Relaxed structures from a DFT study of interstitial H in amorphous In-Ga oxide (In:Ga = 2:1)

They can include metastable forms and reference structures, such as a clean host or a free molecule. Learned potentials proposed many of the starting structures, and made any amorphous part.

A periodic cell (Ga24HIn48O108, charge +1), relaxed in r2SCAN:
181
Lattice="13.1881 0 0 0 13.1881 0 0 0 13.1881" pbc="T T T"
In 2.505 0.855 0.223
In 8.309 0.977 0.236
O 7.515 7.364 0.376
O 11.839 10.674 0.446
In 0.585 11.41 0.424
H 1.072 9.091 0.452
O 2.65 11.927 0.483
O 10.536 8.199 0.581
O 10.185 12.928 0.578
O 2.417 6.891 0.777
O 3.721 3.578 0.908
Ga 8.793 8.561 0.946
O 8.135 10.275 0.893
Ga 0.576 6.87 1
In 11.804 0.969 1.089
O 11.833 3.064 1.125
In 9.951 4.062 1.09
Ga 3.814 10.684 1.134
O 0.651 0.42 1.272
O 6.369 1.975 1.314
Ga 0.22 3.949 1.347
O 7.583 4.783 1.424
O 0.293 8.584 1.67
Ga 11.7 9.278 1.668
O 9.033 2.337 1.847
O 7.645 12.899 1.828
O 5.581 8.406 1.892
O 3.534 0.871 2.091
O 12.979 5.665 2.15
In 9.384 11.832 2.201
O 5.109 11.334 2.316
In 5.672 0.218 2.381
Ga 7.103 3.275 2.414
In 6.853 6.633 2.392
In 3.607 7.547 2.433
O 4.799 5.914 2.495
O 3.082 9.611 2.603
O 1.292 3.48 2.733
O 8.285 8.27 2.748
O 0.64 11.245 2.661
O 10.055 5.276 2.796
In 6.754 10.018 2.772
In 3.357 2.893 2.919
O 10.841 10.473 2.945
O 11.017 0.246 3.041
In 1.83 13.062 3.135
O 11.53 8.06 3.216
O 5.407 3.46 3.407
Ga 11.428 6.249 3.515
In 1.047 9.282 3.56
In 9.7 1.77 3.736
O 1.943 7.261 3.845
O 8.388 10.783 3.905
In 1.258 5.205 3.967
O 7.945 3.106 4.125
In 9.778 8.857 4.094
In 12.111 11.878 4.063
Ga 3.902 10.328 4.18
Ga 4.983 5.244 4.252
O 6.969 5.821 4.268
O 5.663 0.686 4.391
O 2.51 1.513 4.481
O 3.147 4.473 4.498
O 3.11 11.929 4.495
In 8.908 4.983 4.647
O 10.663 3.358 4.718
O 5.582 9.831 4.662
O 12.617 5.614 4.81
O 0.474 13.049 4.798
O 10.006 6.788 5.009
O 8.815 0.466 5.086
O 13.143 10.203 5.107
In 6.158 2.574 5.217
O 4.616 6.902 5.274
O 2.606 9.515 5.331
In 4.031 0.279 5.63
In 8.949 11.604 5.815
Ga 1.145 1.283 5.851
In 2.767 7.494 5.941
O 11.032 11.833 5.939
O 5.402 4.452 6.001
O 9.842 9.395 6.107
In 1.495 11.269 6.222
Ga 11.373 2.991 6.323
Ga 6.325 9.619 6.34
O 7.257 8.079 6.488
O 4.477 2.115 6.596
In 3.329 3.918 6.618
In 6.202 6.276 6.618
Ga 8.801 1.273 6.709
O 12.45 1.5 6.711
O 1.701 5.763 6.659
O 2.176 0.011 6.846
O 1.531 2.83 6.83
O 8.255 5.413 6.764
In 12.786 6.25 6.752
In 11.811 9.896 6.782
O 7.187 11.166 6.818
In 9.268 7.452 6.91
O 7.254 2.195 7.005
O 9.85 2.665 7.29
O 13.044 8.235 7.302
O 4.894 12.669 7.439
O 12.15 4.216 7.53
O 12.995 11.47 7.738
O 9.362 13.032 7.688
In 11.54 13.002 7.889
O 10.985 6.675 7.954
O 3.045 7.733 8.004
O 5.424 9.637 8.088
O 2.414 10.702 8.135
In 8.318 3.849 8.153
In 5.598 1.741 8.308
Ga 6.202 11.627 8.433
In 0.255 2.72 8.476
O 3.822 4.696 8.524
Ga 3.579 9.362 8.582
O 5.971 6.502 8.737
In 3.152 12.709 8.696
In 2.215 5.952 8.836
O 11.192 9.506 8.812
O 8.775 8.292 8.909
Ga 11.345 5.131 9.036
Ga 12.288 7.973 9.136
O 13.173 6.144 9.25
O 6.667 0.175 9.281
O 6.621 3.386 9.363
O 12.304 1.24 9.478
O 9.503 5.005 9.473
In 6.728 8.275 9.453
O 3.914 1.38 9.567
Ga 9.651 10.112 9.635
In 0.534 10.916 9.638
O 7.826 10.924 9.553
In 8.717 13.051 9.719
O 9.025 2.04 9.834
O 1.526 3.644 9.836
O 10.589 11.969 9.777
O 1.442 12.782 9.826
O 4.694 11.628 9.9
Ga 9.288 6.812 9.968
In 5.304 5.038 10.131
O 0.441 8.919 10.092
O 11.912 4.014 10.428
O 3.508 9.23 10.419
O 10.969 7.232 10.61
Ga 2.837 2.477 10.674
O 7.745 6.803 10.893
Ga 0.171 0.486 10.96
In 10.783 2.367 10.99
Ga 7.728 2.803 10.981
O 2.197 6.261 10.992
In 5.411 0.118 11.092
In 0.394 5.034 11.193
O 3.962 3.812 11.329
O 6.27 9.226 11.26
Ga 4.711 10.376 11.342
In 1.934 8.265 11.407
O 9.595 9.998 11.5
O 12.987 11.873 11.546
O 1.501 1.604 11.705
O 6.668 4.156 11.794
O 8.659 12.713 11.784
O 6.778 1.507 11.882
In 7.689 10.832 11.97
In 10.831 11.759 12.022
O 11.864 1.008 12.1
O 4.902 6.273 12.078
O 4.115 1.232 12.237
O 5.769 11.66 12.334
O 9.189 2.842 12.373
Ga 11.089 7.014 12.439
O 12.905 6.758 12.545
In 7.894 5.575 12.564
O 9.99 5.571 12.803
O 1.409 9.584 12.848
In 5.283 2.853 12.905
In 3.197 5.209 12.859
In 5.591 8.004 12.901
O 1.139 4.417 13.024
O 4.153 9.526 12.96

A periodic cell (Ga24HIn48O108, charge +1), relaxed in HSE06:
181
Lattice="13.1881 0 0 0 13.1881 0 0 0 13.1881" pbc="T T T"
In 2.491 0.806 0.224
In 8.363 0.977 0.229
O 7.491 7.351 0.388
H 1.081 9.091 0.443
O 11.88 10.589 0.404
In 0.57 11.409 0.448
O 2.632 11.909 0.526
O 10.246 12.826 0.547
O 10.507 8.189 0.563
O 2.428 6.89 0.784
O 3.815 3.648 0.94
Ga 8.771 8.554 0.941
O 8.118 10.267 0.888
O 11.927 3.111 1.016
Ga 0.586 6.889 0.996
In 11.725 1.022 1.095
In 10.012 4.032 1.084
Ga 3.844 10.699 1.145
O 0.609 0.405 1.275
O 6.423 2.026 1.342
Ga 0.284 3.981 1.306
O 7.56 4.798 1.435
O 9.472 2.137 1.716
O 0.303 8.585 1.694
Ga 11.696 9.241 1.657
O 7.694 12.946 1.835
O 5.577 8.421 1.885
O 3.522 0.893 2.083
O 13.033 5.67 2.151
In 9.409 11.824 2.189
O 5.162 11.374 2.277
In 5.713 0.248 2.381
Ga 6.878 3.425 2.441
In 6.831 6.664 2.411
In 3.597 7.576 2.409
O 4.789 5.963 2.561
O 3.117 9.633 2.622
O 1.317 3.515 2.717
O 8.268 8.278 2.748
O 0.646 11.242 2.678
O 10.08 5.205 2.801
In 6.754 10.031 2.768
In 3.32 2.892 2.918
O 10.847 10.44 2.925
O 11.001 0.175 3.059
In 1.819 13.06 3.135
O 11.489 8.017 3.182
O 5.307 3.481 3.466
Ga 11.4 6.227 3.543
In 1.068 9.305 3.563
In 9.66 1.721 3.714
In 1.253 5.242 3.942
O 1.964 7.289 3.856
O 8.393 10.795 3.884
O 7.907 3.064 3.982
In 9.779 8.845 4.071
In 12.11 11.855 4.066
O 6.962 5.755 4.232
Ga 3.903 10.332 4.217
Ga 4.928 5.278 4.305
O 5.643 0.722 4.379
O 2.482 1.508 4.474
O 3.104 4.498 4.544
O 3.133 11.946 4.483
In 8.89 4.937 4.619
O 5.589 9.843 4.67
O 10.561 3.307 4.765
O 12.623 5.616 4.814
O 0.48 13.016 4.817
O 9.977 6.745 4.983
O 8.803 0.472 5.116
O 13.145 10.192 5.114
In 6.161 2.581 5.224
O 4.622 6.903 5.349
O 2.6 9.531 5.343
In 4.026 0.291 5.627
In 8.941 11.607 5.79
Ga 1.138 1.271 5.855
In 2.766 7.509 5.949
O 11.012 11.802 5.938
O 5.396 4.449 6.015
O 9.847 9.352 6.072
In 1.476 11.28 6.23
Ga 11.345 2.979 6.344
Ga 6.341 9.601 6.347
O 7.25 8.047 6.469
O 4.481 2.118 6.602
In 3.317 3.908 6.638
Ga 8.808 1.272 6.739
O 12.438 1.496 6.698
O 8.237 5.383 6.748
O 1.686 5.809 6.689
In 6.2 6.254 6.662
O 2.185 0.006 6.843
O 1.533 2.81 6.844
In 12.78 6.249 6.759
In 11.791 9.891 6.778
O 7.203 11.151 6.815
In 9.259 7.428 6.886
O 7.256 2.2 6.992
O 9.845 2.657 7.341
O 13.005 8.234 7.303
O 4.906 12.688 7.439
O 12.147 4.204 7.534
O 12.976 11.466 7.744
O 9.385 13.037 7.709
O 10.97 6.657 7.932
In 11.542 13.004 7.9
O 3.042 7.775 8.002
O 5.44 9.633 8.092
O 2.421 10.723 8.127
In 8.316 3.852 8.161
In 5.605 1.722 8.301
Ga 6.216 11.632 8.432
In 0.254 2.721 8.471
O 3.79 4.718 8.527
Ga 3.594 9.395 8.581
In 3.159 12.719 8.696
In 2.216 6.008 8.824
O 5.97 6.479 8.766
O 11.14 9.49 8.786
O 8.745 8.258 8.889
Ga 11.347 5.136 9.036
Ga 12.267 7.985 9.128
O 13.16 6.155 9.243
O 6.679 0.179 9.283
O 6.623 3.373 9.357
O 12.324 1.238 9.461
O 9.503 5.008 9.46
In 6.73 8.24 9.481
O 7.839 10.944 9.547
O 3.929 1.379 9.582
Ga 9.637 10.131 9.632
In 0.543 10.947 9.636
In 8.731 13.056 9.737
O 1.508 3.613 9.85
O 10.59 11.962 9.796
O 1.45 12.79 9.826
O 9.028 2.031 9.862
O 4.704 11.639 9.888
Ga 9.286 6.808 9.961
In 5.288 5.01 10.134
O 0.413 8.958 10.078
O 11.906 4.037 10.442
O 3.495 9.264 10.417
O 10.961 7.226 10.611
Ga 2.826 2.472 10.679
O 7.768 6.804 10.921
Ga 0.158 0.502 10.969
In 10.774 2.401 11.005
Ga 7.718 2.799 10.989
O 2.177 6.304 10.96
In 5.418 0.128 11.091
In 0.411 5.038 11.176
O 3.958 3.801 11.334
O 6.273 9.225 11.253
Ga 4.724 10.383 11.332
In 1.911 8.298 11.368
O 9.578 10.005 11.493
O 12.994 11.893 11.553
O 1.521 1.576 11.717
O 6.655 4.162 11.789
O 8.643 12.727 11.792
O 6.772 1.511 11.903
In 7.695 10.85 11.976
In 10.86 11.705 12.02
O 11.854 1.051 12.092
O 4.886 6.296 12.063
O 4.124 1.206 12.275
O 5.782 11.665 12.303
O 9.164 2.869 12.362
Ga 11.075 6.992 12.44
In 7.891 5.562 12.579
O 12.887 6.731 12.563
O 9.973 5.559 12.829
O 1.416 9.577 12.846
In 5.284 2.832 12.903
In 3.225 5.221 12.86
In 5.59 8.013 12.892
O 1.207 4.436 12.984
O 4.182 9.552 12.963

A periodic cell (Ga24HIn48O108, charge -1), relaxed in r2SCAN:
181
Lattice="13.1881 0 0 0 13.1881 0 0 0 13.1881" pbc="T T T"
O 12.092 10.474 0.223
In 2.392 0.745 0.287
In 8.337 0.994 0.261
O 7.491 7.381 0.415
O 10.526 8.211 0.598
O 10.287 12.764 0.555
O 2.485 11.815 0.771
O 2.44 6.799 0.904
Ga 8.782 8.592 0.939
O 8.089 10.296 0.929
O 11.91 3.133 1.012
O 3.821 3.664 0.994
Ga 0.608 6.987 0.973
In 11.787 0.993 1.124
In 9.991 4.032 1.091
Ga 3.881 10.686 1.203
O 6.458 2.042 1.347
Ga 0.274 3.998 1.315
O 0.675 0.753 1.515
O 7.592 4.801 1.466
Ga 11.781 9.288 1.626
O 9.485 2.119 1.738
O 0.385 8.68 1.659
O 5.582 8.458 1.911
O 7.68 12.951 1.866
O 3.589 0.865 2.086
O 13.033 5.73 2.146
In 9.405 11.847 2.224
O 5.191 11.373 2.3
In 5.69 0.263 2.39
In 6.861 6.692 2.435
Ga 6.888 3.435 2.466
In 3.613 7.581 2.461
O 4.83 5.966 2.573
O 1.307 3.558 2.741
O 3.126 9.627 2.69
O 10.103 5.23 2.811
O 8.304 8.295 2.764
In 6.785 10.044 2.81
O 10.857 10.429 2.845
O 0.562 11.246 2.79
In 3.296 2.864 2.932
O 10.985 0.159 3.093
In 1.779 12.993 3.123
O 11.592 8.041 3.203
O 5.316 3.471 3.486
Ga 11.483 6.232 3.482
In 1.039 9.329 3.577
In 9.677 1.728 3.748
In 1.265 5.265 3.949
O 1.95 7.311 3.903
O 8.435 10.81 3.922
O 7.934 3.08 4.005
In 9.843 8.836 4.078
In 12.123 11.834 4.093
Ga 4.943 5.274 4.316
O 6.984 5.755 4.254
Ga 3.906 10.322 4.275
O 5.699 0.715 4.407
O 2.489 1.496 4.47
O 3.162 11.952 4.465
O 3.125 4.503 4.551
In 8.937 4.964 4.647
O 5.612 9.856 4.685
O 10.598 3.315 4.798
O 12.617 5.588 4.825
O 0.489 12.987 4.905
O 10.014 6.782 5.01
O 8.813 0.477 5.152
O 13.122 10.14 5.189
In 6.181 2.589 5.251
O 4.616 6.92 5.34
O 2.618 9.557 5.424
In 4.049 0.288 5.617
In 8.975 11.603 5.844
Ga 1.165 1.258 5.868
O 5.41 4.465 6.041
In 2.734 7.499 5.956
O 11.047 11.825 5.989
O 9.851 9.388 6.089
In 1.458 11.28 6.261
Ga 11.364 2.967 6.39
O 7.291 8.051 6.362
Ga 6.385 9.61 6.35
O 4.477 2.131 6.608
In 3.31 3.928 6.653
O 1.674 5.761 6.703
In 6.213 6.286 6.668
Ga 8.823 1.264 6.783
O 12.451 1.476 6.757
O 8.249 5.391 6.771
In 12.748 6.218 6.781
In 11.798 9.879 6.848
O 7.216 11.17 6.838
O 2.242 13.182 6.833
O 1.541 2.795 6.86
In 9.262 7.46 6.92
O 7.266 2.197 7.026
O 12.996 8.195 7.35
O 9.852 2.661 7.377
O 4.936 12.723 7.448
O 12.158 4.186 7.589
O 13.006 11.415 7.812
O 9.374 13.018 7.752
O 10.934 6.628 7.966
O 2.976 7.772 7.99
O 5.467 9.623 8.047
In 11.555 12.96 7.974
In 8.302 3.853 8.191
O 2.486 10.721 8.186
In 5.597 1.714 8.319
In 0.271 2.631 8.505
Ga 6.202 11.625 8.462
O 3.779 4.715 8.555
Ga 3.656 9.348 8.567
In 3.16 12.763 8.712
O 5.946 6.508 8.77
O 11.057 9.441 8.811
In 2.186 5.998 8.857
O 8.648 8.269 8.926
Ga 11.331 5.125 9.088
Ga 12.264 7.994 9.185
O 6.654 0.179 9.333
O 13.131 6.144 9.286
O 6.583 3.389 9.372
O 12.13 1.304 9.514
O 9.472 4.998 9.516
O 1.275 13.121 9.534
O 3.943 1.379 9.64
In 6.602 8.274 9.617
O 7.782 10.941 9.583
Ga 9.562 10.08 9.685
In 0.793 10.991 9.684
In 8.695 13.039 9.789
O 8.967 2.028 9.875
O 1.488 3.576 9.888
O 4.683 11.614 9.857
O 10.532 11.937 9.851
Ga 9.228 6.812 9.978
O 0.408 8.954 10.085
In 5.264 5.026 10.159
O 3.91 8.859 10.331
O 11.861 4.066 10.53
O 10.907 7.24 10.641
Ga 2.793 2.43 10.755
Ga 0.097 0.537 10.939
O 7.696 6.778 10.928
In 10.743 2.389 11.019
Ga 7.662 2.787 11.006
O 2.188 6.304 10.987
In 5.34 0.1 11.126
In 0.401 5.049 11.218
In 2.052 8.4 11.291
O 2.311 10.739 11.293
O 3.933 3.788 11.363
O 6.287 9.285 11.394
Ga 4.281 10.461 11.372
O 12.987 11.904 11.421
O 9.504 10.005 11.555
O 1.458 1.537 11.757
O 6.622 4.145 11.817
O 6.686 1.506 11.914
O 8.504 12.722 11.859
In 7.548 10.863 12.036
In 10.884 11.654 12.031
O 11.829 1.023 12.128
O 4.93 6.269 12.128
O 4.014 1.197 12.308
O 9.118 2.842 12.386
O 5.494 11.63 12.4
Ga 11.04 6.982 12.469
In 7.824 5.575 12.609
O 12.83 6.652 12.611
O 9.914 5.568 12.843
H 1.244 8.86 12.811
In 5.235 2.81 12.933
In 3.216 5.225 12.882
In 5.548 8.058 12.915
O 1.227 4.372 12.99
O 3.961 9.445 13.037
In 0.893 10.814 13.006

A periodic cell (Ga24HIn48O108, charge -1), relaxed in r2SCAN:
181
Lattice="13.1881 0 0 0 13.1881 0 0 0 13.1881" pbc="T T T"
In 2.436 0.734 0.283
In 8.309 0.99 0.261
O 12.073 10.544 0.261
O 7.492 7.382 0.408
O 10.53 8.227 0.592
O 10.26 12.845 0.564
O 2.489 11.8 0.755
O 2.421 6.788 0.906
Ga 8.782 8.585 0.945
O 8.099 10.293 0.928
O 3.765 3.627 0.973
Ga 0.588 6.971 0.985
In 11.889 0.916 1.106
In 9.963 4.049 1.111
O 11.837 3.057 1.153
Ga 3.872 10.661 1.201
O 6.391 1.992 1.339
Ga 0.227 3.96 1.35
O 0.731 0.756 1.514
O 7.58 4.794 1.473
Ga 11.772 9.309 1.63
O 0.366 8.677 1.653
O 9.05 2.329 1.878
O 5.573 8.441 1.905
O 7.663 12.925 1.851
O 3.589 0.842 2.1
O 12.996 5.712 2.144
In 9.39 11.856 2.223
O 5.178 11.348 2.304
In 5.677 0.237 2.401
In 6.854 6.662 2.424
Ga 7.089 3.294 2.454
O 4.823 5.942 2.548
In 3.608 7.556 2.471
O 1.308 3.545 2.749
O 3.117 9.609 2.686
O 10.083 5.263 2.825
O 8.299 8.285 2.764
In 6.781 10.024 2.806
O 0.563 11.258 2.789
In 3.334 2.866 2.932
O 10.854 10.462 2.854
O 10.993 0.22 3.059
In 1.805 12.993 3.132
O 11.575 8.062 3.203
O 5.399 3.456 3.447
Ga 11.482 6.247 3.487
In 1.033 9.328 3.57
In 9.718 1.776 3.766
O 1.936 7.298 3.894
O 8.428 10.802 3.923
In 1.272 5.245 3.958
In 9.827 8.847 4.084
In 12.124 11.857 4.089
O 7.959 3.12 4.153
Ga 4.979 5.243 4.286
O 6.979 5.816 4.288
Ga 3.905 10.307 4.268
O 5.712 0.696 4.418
O 2.515 1.495 4.476
O 3.149 4.483 4.532
O 3.161 11.937 4.481
In 8.93 5.003 4.672
O 5.611 9.85 4.684
O 10.683 3.342 4.775
O 12.628 5.617 4.824
O 0.489 13.011 4.891
O 10.023 6.804 5.032
O 8.842 0.478 5.131
O 13.126 10.152 5.182
In 6.169 2.59 5.253
O 4.606 6.911 5.306
O 2.615 9.542 5.417
In 4.058 0.281 5.623
In 8.977 11.608 5.841
Ga 1.181 1.263 5.865
In 2.737 7.487 5.947
O 5.407 4.467 6.041
O 11.052 11.836 5.975
O 9.848 9.406 6.095
Ga 6.384 9.623 6.349
In 1.467 11.276 6.256
Ga 11.379 2.967 6.388
O 7.297 8.07 6.379
O 4.474 2.128 6.616
In 3.318 3.933 6.647
In 6.214 6.301 6.636
O 1.68 5.747 6.694
Ga 8.816 1.266 6.763
O 12.457 1.473 6.773
O 8.251 5.414 6.786
In 12.753 6.217 6.785
In 11.802 9.882 6.839
O 7.215 11.182 6.837
O 2.242 13.177 6.832
O 1.543 2.801 6.854
In 9.267 7.477 6.939
O 7.258 2.183 7.037
O 9.839 2.676 7.338
O 12.997 8.197 7.346
O 4.935 12.717 7.454
O 12.161 4.184 7.596
O 9.376 13.026 7.741
O 13.005 11.414 7.804
O 10.941 6.632 7.978
O 2.971 7.761 7.985
O 5.462 9.625 8.045
In 11.557 12.962 7.971
In 8.293 3.854 8.18
O 2.485 10.712 8.181
In 5.595 1.715 8.326
In 0.277 2.627 8.502
Ga 6.201 11.621 8.464
O 3.772 4.702 8.565
Ga 3.652 9.337 8.561
In 3.162 12.755 8.713
O 5.933 6.505 8.751
O 11.056 9.441 8.803
In 2.185 5.989 8.862
O 8.649 8.265 8.942
Ga 11.327 5.119 9.09
Ga 12.257 7.988 9.178
O 6.654 0.174 9.336
O 13.137 6.139 9.286
O 6.587 3.389 9.379
O 12.136 1.304 9.522
O 9.469 4.988 9.512
O 1.274 13.108 9.522
O 3.941 1.374 9.638
In 6.593 8.262 9.607
O 7.784 10.938 9.58
Ga 9.563 10.076 9.684
In 0.788 10.977 9.673
O 10.534 11.945 9.843
In 8.694 13.037 9.779
O 8.98 2.027 9.874
O 1.482 3.57 9.898
O 4.684 11.609 9.859
Ga 9.219 6.797 9.985
O 0.403 8.943 10.085
In 5.267 5.027 10.16
O 3.906 8.848 10.326
O 11.851 4.067 10.541
O 10.898 7.235 10.643
Ga 2.8 2.429 10.749
Ga 0.119 0.524 10.93
O 7.677 6.748 10.918
In 10.757 2.372 11.019
Ga 7.678 2.783 11.007
O 2.181 6.295 11.003
In 5.355 0.091 11.129
In 0.388 5.05 11.225
In 2.049 8.396 11.296
O 2.308 10.731 11.281
O 3.932 3.788 11.365
O 6.289 9.268 11.389
Ga 4.28 10.452 11.366
O 12.978 11.893 11.41
O 9.514 10.007 11.553
O 1.484 1.514 11.754
O 6.635 4.129 11.827
O 6.706 1.499 11.909
O 8.525 12.703 11.854
In 7.55 10.848 12.029
In 10.861 11.682 12.03
O 11.87 1.022 12.133
O 4.92 6.248 12.136
O 4.045 1.193 12.305
O 9.154 2.809 12.406
O 5.502 11.614 12.396
Ga 11.037 6.987 12.47
In 7.818 5.572 12.619
O 12.827 6.664 12.607
O 9.915 5.569 12.848
H 1.223 8.875 12.809
In 5.238 2.82 12.943
In 3.184 5.208 12.886
In 5.54 8.042 12.91
O 1.163 4.35 13.013
O 3.953 9.43 13.025
In 0.884 10.813 12.993

A periodic cell (Ga24HIn48O108, charge -1), relaxed in HSE06:
181
Lattice="13.1881 0 0 0 13.1881 0 0 0 13.1881" pbc="T T T"
O 12.119 10.449 0.215
In 2.422 0.716 0.299
In 8.338 0.996 0.258
O 7.472 7.365 0.417
O 10.326 12.756 0.535
O 10.505 8.222 0.569
O 2.489 11.792 0.744
O 2.431 6.788 0.905
Ga 8.762 8.573 0.941
O 8.084 10.281 0.921
O 3.842 3.672 0.995
Ga 0.6 6.986 0.978
In 11.827 0.974 1.113
O 11.922 3.11 1.074
In 10.014 4.013 1.102
Ga 3.888 10.682 1.207
Ga 0.282 4.003 1.321
O 6.44 2.038 1.363
O 0.702 0.74 1.522
O 7.549 4.808 1.474
Ga 11.771 9.274 1.619
O 9.443 2.133 1.749
O 0.372 8.666 1.694
O 5.573 8.451 1.896
O 7.698 12.957 1.858
O 3.592 0.866 2.1
O 13.036 5.724 2.149
In 9.416 11.848 2.2
O 5.216 11.38 2.27
In 5.705 0.264 2.404
In 6.83 6.686 2.434
In 3.599 7.59 2.438
Ga 6.873 3.434 2.477
O 4.804 5.989 2.615
O 1.343 3.592 2.733
O 3.144 9.633 2.697
O 10.103 5.193 2.823
O 8.28 8.29 2.763
In 6.781 10.037 2.796
O 10.86 10.431 2.833
O 0.58 11.264 2.823
In 3.304 2.867 2.932
O 10.985 0.157 3.078
O 11.525 8.017 3.164
In 1.782 13.011 3.151
O 5.301 3.478 3.503
Ga 11.461 6.22 3.495
In 1.058 9.355 3.581
In 9.675 1.727 3.742
In 1.272 5.285 3.947
O 1.963 7.325 3.905
O 8.433 10.812 3.897
O 7.918 3.079 4.016
In 9.825 8.831 4.06
In 12.123 11.839 4.093
O 6.973 5.753 4.245
Ga 4.931 5.281 4.342
Ga 3.909 10.329 4.287
O 5.693 0.732 4.41
O 2.485 1.5 4.479
O 3.193 11.969 4.455
O 3.111 4.512 4.587
In 8.911 4.96 4.638
O 5.615 9.859 4.685
O 10.582 3.294 4.811
O 12.632 5.621 4.825
O 0.484 12.99 4.922
O 9.992 6.761 5.001
O 8.832 0.483 5.16
O 13.125 10.143 5.194
In 6.175 2.598 5.261
O 4.617 6.91 5.39
O 2.611 9.57 5.418
In 4.054 0.295 5.623
In 8.967 11.608 5.811
Ga 1.173 1.254 5.881
In 2.74 7.511 5.952
O 11.029 11.805 5.971
O 5.409 4.462 6.055
O 9.851 9.363 6.061
In 1.44 11.281 6.276
Ga 11.349 2.958 6.401
O 7.278 8.039 6.388
Ga 6.392 9.606 6.351
O 4.481 2.13 6.625
In 3.31 3.919 6.668
O 1.66 5.801 6.715
In 6.205 6.278 6.696
Ga 8.821 1.26 6.794
O 12.443 1.478 6.77
O 8.228 5.384 6.769
In 12.743 6.226 6.784
In 11.779 9.883 6.838
O 7.23 11.164 6.829
O 2.25 13.167 6.83
O 1.546 2.784 6.878
In 9.256 7.45 6.907
O 7.26 2.184 7.027
O 12.957 8.202 7.348
O 9.834 2.666 7.383
O 4.942 12.728 7.451
O 12.153 4.182 7.586
O 12.982 11.419 7.814
O 9.395 13.029 7.768
O 10.923 6.618 7.949
O 2.973 7.804 7.979
O 5.474 9.634 8.049
In 11.553 12.968 7.987
In 8.293 3.857 8.184
O 2.479 10.726 8.184
In 5.605 1.698 8.325
In 0.26 2.645 8.502
Ga 6.207 11.62 8.461
O 3.748 4.728 8.561
Ga 3.667 9.369 8.569
In 3.166 12.763 8.711
In 2.187 6.043 8.839
O 5.931 6.491 8.794
O 11.029 9.439 8.794
O 8.639 8.237 8.92
Ga 11.332 5.127 9.081
Ga 12.247 8.001 9.175
O 6.658 0.169 9.339
O 13.122 6.147 9.273
O 6.592 3.38 9.372
O 12.153 1.3 9.515
O 9.475 4.99 9.494
O 1.29 13.094 9.543
O 3.952 1.372 9.647
In 6.621 8.238 9.627
O 7.795 10.948 9.572
Ga 9.56 10.099 9.684
In 0.789 10.996 9.677
In 8.697 13.035 9.806
O 8.982 2.009 9.901
O 1.467 3.537 9.91
O 4.671 11.62 9.852
O 10.53 11.942 9.871
Ga 9.231 6.794 9.972
O 0.39 8.968 10.076
In 5.25 5.004 10.167
O 3.892 8.871 10.332
O 11.857 4.075 10.53
O 10.902 7.226 10.641
Ga 2.793 2.42 10.753
Ga 0.114 0.539 10.942
O 7.717 6.752 10.942
In 10.754 2.392 11.021
Ga 7.672 2.784 11.013
O 2.163 6.316 10.957
In 5.356 0.096 11.13
In 0.404 5.049 11.204
In 2.03 8.401 11.266
O 2.295 10.725 11.286
O 3.928 3.776 11.369
O 6.314 9.254 11.385
Ga 4.263 10.466 11.367
O 12.983 11.91 11.424
O 9.503 10.016 11.547
O 1.502 1.49 11.767
O 6.625 4.142 11.82
O 6.692 1.511 11.92
O 8.478 12.716 11.871
In 7.548 10.851 12.032
In 10.898 11.617 12.033
O 11.872 1.076 12.134
O 4.896 6.27 12.121
O 4.048 1.173 12.335
O 9.131 2.834 12.388
O 5.506 11.611 12.359
Ga 11.033 6.969 12.47
In 7.83 5.56 12.625
O 12.821 6.644 12.62
H 1.271 8.838 12.819
In 5.239 2.801 12.937
In 3.211 5.211 12.892
O 9.913 5.555 12.874
In 5.542 8.049 12.896
O 1.217 4.379 12.982
O 3.982 9.453 13.035
In 0.902 10.807 12.978
